Relaxed structures from a DFT study of these cases, among others:
- the reaction AlCl* + F* + HCl(g) → AlCl2* + HF(g) at a top Al atom (originally bonded to 5 F) on amorphous AlF3
- the reaction AlCl2* + F* → Al vacancy + AlFCl2(g) at a top Al atom (originally bonded to 5 F) on amorphous AlF3
- the reaction Al* + 3 F* → Al vacancy + AlF3(g) at a top Al atom (originally bonded to 5 F) on amorphous AlF3
- the reaction Al* + 3 F* + 2 HCl(g) → Al vacancy + AlFCl2(g) + 2 HF(g) at a top Al atom (originally bonded to 5 F) on amorphous AlF3
- gaseous AlFCl2
- the reaction AlCl* + F* + SiCl4(g) → AlCl2* + SiFCl3(g) at a top Al atom (originally bonded to 5 F) on amorphous AlF3
- the reaction Al* + 3 F* + 2 SiCl4(g) → Al vacancy + AlFCl2(g) + 2 SiFCl3(g) at a top Al atom (originally bonded to 5 F) on amorphous AlF3
- a top Al atom (originally bonded to 5 F) carrying 1 Cl (the surface has 1 F fewer) on amorphous AlF3

They can include metastable forms and reference structures, such as a clean host or a free molecule. Learned potentials proposed many of the starting structures, and made any amorphous part.

A slab (Al26Cl2F76), relaxed in r2SCAN+rVV10 with the first 46 atoms held:
104
Lattice="11.8 0 0 0 11.8 0 0 0 30" pbc="T T F"
F 4.232 4.825 6
F 7.532 1.779 6.13
F 10.342 5.325 6.443
F 2.016 9.974 6.829
F 7.903 9.888 6.899
Al 4.697 4.267 7.444
F 6.122 3.341 7.53
Al 11.364 5.458 7.707
F 3.71 11.646 7.723
Al 7.35 1.844 7.753
F 1.009 4.67 7.779
F 11.747 7.155 7.963
F 8.115 0.281 8.149
F 3.412 3.431 8.271
Al 2.283 10.611 8.316
F 5.844 1.202 8.478
F 8.47 3.032 8.482
Al 7.776 10.323 8.475
F 5.192 5.487 8.572
F 8.336 5.902 8.649
F 10.634 9.55 8.709
F 6.002 10.549 8.81
F 1.229 0.101 8.916
F 10.462 4.67 9.047
F 7.917 8.578 9.028
F 1.334 9.37 9.172
Al 4.735 11.797 9.189
F 10.519 0.716 9.45
Al 11.653 8.364 9.37
F 3.644 1.397 9.634
Al 8.75 4.389 9.651
F 3.485 10.546 9.693
F 10.215 7.314 9.765
F 1.349 2.265 10.023
F 6.98 4.283 10.031
F 1.316 7.132 9.981
Al 8.42 7.184 9.966
Al 3.026 3.008 10.056
Al 0.193 0.911 10.197
F 8.186 10.702 10.195
F 4.612 3.821 10.345
F 2.213 4.594 10.252
F 6.625 6.798 10.317
F 7.722 1.379 10.414
Al 5.566 5.362 10.387
F 4.015 6.357 10.532
F 5.321 0.185 10.876
F 8.836 5.691 10.902
F 9.293 3.338 10.992
Al 2.299 6.216 11.124
F 11.47 8.996 11.106
F 0.547 11.395 11.331
Al 8.42 0.203 11.386
F 11.205 1.859 11.514
F 8.623 8.203 11.451
F 3.239 2.477 11.795
F 9.91 11.104 11.849
F 0.735 5.866 11.916
F 5.267 9.762 12.043
F 5.856 5.058 12.161
F 2.473 7.546 12.317
F 3.091 5.126 12.428
Al 11.413 10.192 12.426
F 11.096 4.192 12.54
F 7.097 11.565 12.487
F 3.423 11.692 12.536
F 8.938 1.417 12.605
Al 10.043 2.793 12.559
F 5.307 7.34 12.633
Al 5.272 11.476 12.595
F 10.19 6.669 12.856
F 7.673 6.561 13.003
F 1.352 1.774 13.053
F 1.102 9.467 13.087
Al 8.869 7.908 13.203
Al 3.152 1.532 13.322
F 10.161 9.178 13.336
F 4.974 1.294 13.422
Al 11.606 5.673 13.41
F 7.378 8.969 13.479
F 8.929 3.786 13.646
Al 5.504 8.848 13.606
Al 6.09 6.056 13.667
F 11.617 11.428 13.783
F 10.918 2.123 14.001
F 0.509 7.158 14.044
Al 2.046 8.187 14.037
F 3.751 8.85 13.965
Al 2.986 4.909 14.121
F 1.234 4.693 14.17
F 5.486 10.587 14.185
F 3.232 3.148 14.258
F 4.716 5.151 14.404
Al 0.52 1.077 14.49
F 2.39 0.713 14.726
F 7.111 5.044 14.741
F 2.796 6.554 14.684
F 10.653 5.127 14.814
F 5.88 7.502 14.815
Al 8.879 4.886 15.094
Cl 8.946 7.238 15.426
F 1.739 8.867 15.52
F 0.29 1.264 16.1
Cl 8.853 3.848 16.894

A slab (Al26Cl2F76), relaxed in r2SCAN+rVV10 with the first 46 atoms held:
104
Lattice="11.8 0 0 0 11.8 0 0 0 30" pbc="T T F"
F 4.232 4.825 6
F 7.532 1.779 6.13
F 10.342 5.325 6.443
F 2.016 9.974 6.829
F 7.903 9.888 6.899
Al 4.697 4.267 7.444
F 6.122 3.341 7.53
Al 11.364 5.458 7.707
F 3.71 11.646 7.723
Al 7.35 1.844 7.753
F 1.009 4.67 7.779
F 11.747 7.155 7.963
F 8.115 0.281 8.149
F 3.412 3.431 8.271
Al 2.283 10.611 8.316
F 5.844 1.202 8.478
F 8.47 3.032 8.482
Al 7.776 10.323 8.475
F 5.192 5.487 8.572
F 8.336 5.902 8.649
F 10.634 9.55 8.709
F 6.002 10.549 8.81
F 1.229 0.101 8.916
F 10.462 4.67 9.047
F 7.917 8.578 9.028
F 1.334 9.37 9.172
Al 4.735 11.797 9.189
F 10.519 0.716 9.45
Al 11.653 8.364 9.37
F 3.644 1.397 9.634
Al 8.75 4.389 9.651
F 3.485 10.546 9.693
F 10.215 7.314 9.765
F 1.349 2.265 10.023
F 6.98 4.283 10.031
F 1.316 7.132 9.981
Al 8.42 7.184 9.966
Al 3.026 3.008 10.056
Al 0.193 0.911 10.197
F 8.186 10.702 10.195
F 4.612 3.821 10.345
F 2.213 4.594 10.252
F 6.625 6.798 10.317
F 7.722 1.379 10.414
Al 5.566 5.362 10.387
F 4.015 6.357 10.532
F 5.334 0.221 10.865
F 8.832 5.69 10.902
F 9.323 3.334 10.989
Al 2.29 6.213 11.125
F 11.474 8.981 11.109
F 0.537 11.398 11.326
Al 8.436 0.192 11.363
F 8.605 8.219 11.44
F 11.255 1.903 11.502
F 3.236 2.499 11.797
F 9.915 11.052 11.812
F 0.721 5.839 11.925
F 5.302 9.825 12.026
F 5.828 5.116 12.186
F 2.462 7.553 12.3
F 3.073 5.135 12.437
Al 11.407 10.185 12.421
F 7.114 11.605 12.486
F 3.449 11.728 12.541
F 9.039 1.343 12.565
Al 10.08 2.764 12.555
F 5.293 7.408 12.637
Al 5.294 11.539 12.586
F 11.009 4.236 12.665
F 10.191 6.722 12.799
F 1.37 1.732 13.045
F 7.636 6.581 13.002
F 1.121 9.504 13.056
Al 8.856 7.923 13.187
Al 3.164 1.563 13.328
F 4.988 1.355 13.414
Al 11.578 5.745 13.432
F 10.158 9.179 13.356
F 7.394 8.993 13.497
Al 5.484 8.933 13.592
Al 6.051 6.16 13.711
F 11.611 11.416 13.778
Cl 8.469 3.679 13.946
F 3.716 8.957 13.888
F 10.973 2.106 13.995
F 0.51 7.232 14.011
Al 2.053 8.239 14.01
Al 2.967 4.951 14.133
F 1.206 4.765 14.216
F 5.491 10.657 14.177
F 3.201 3.187 14.261
F 4.712 5.182 14.414
Al 0.548 1.044 14.498
F 2.423 0.741 14.746
F 2.809 6.613 14.662
F 5.784 7.667 14.831
F 10.597 5.407 14.889
F 8.946 7.27 14.894
F 7.037 5.579 15.104
Al 8.842 5.508 15.345
F 1.748 8.913 15.499
F 0.286 1.193 16.107
Cl 8.947 5.127 17.383
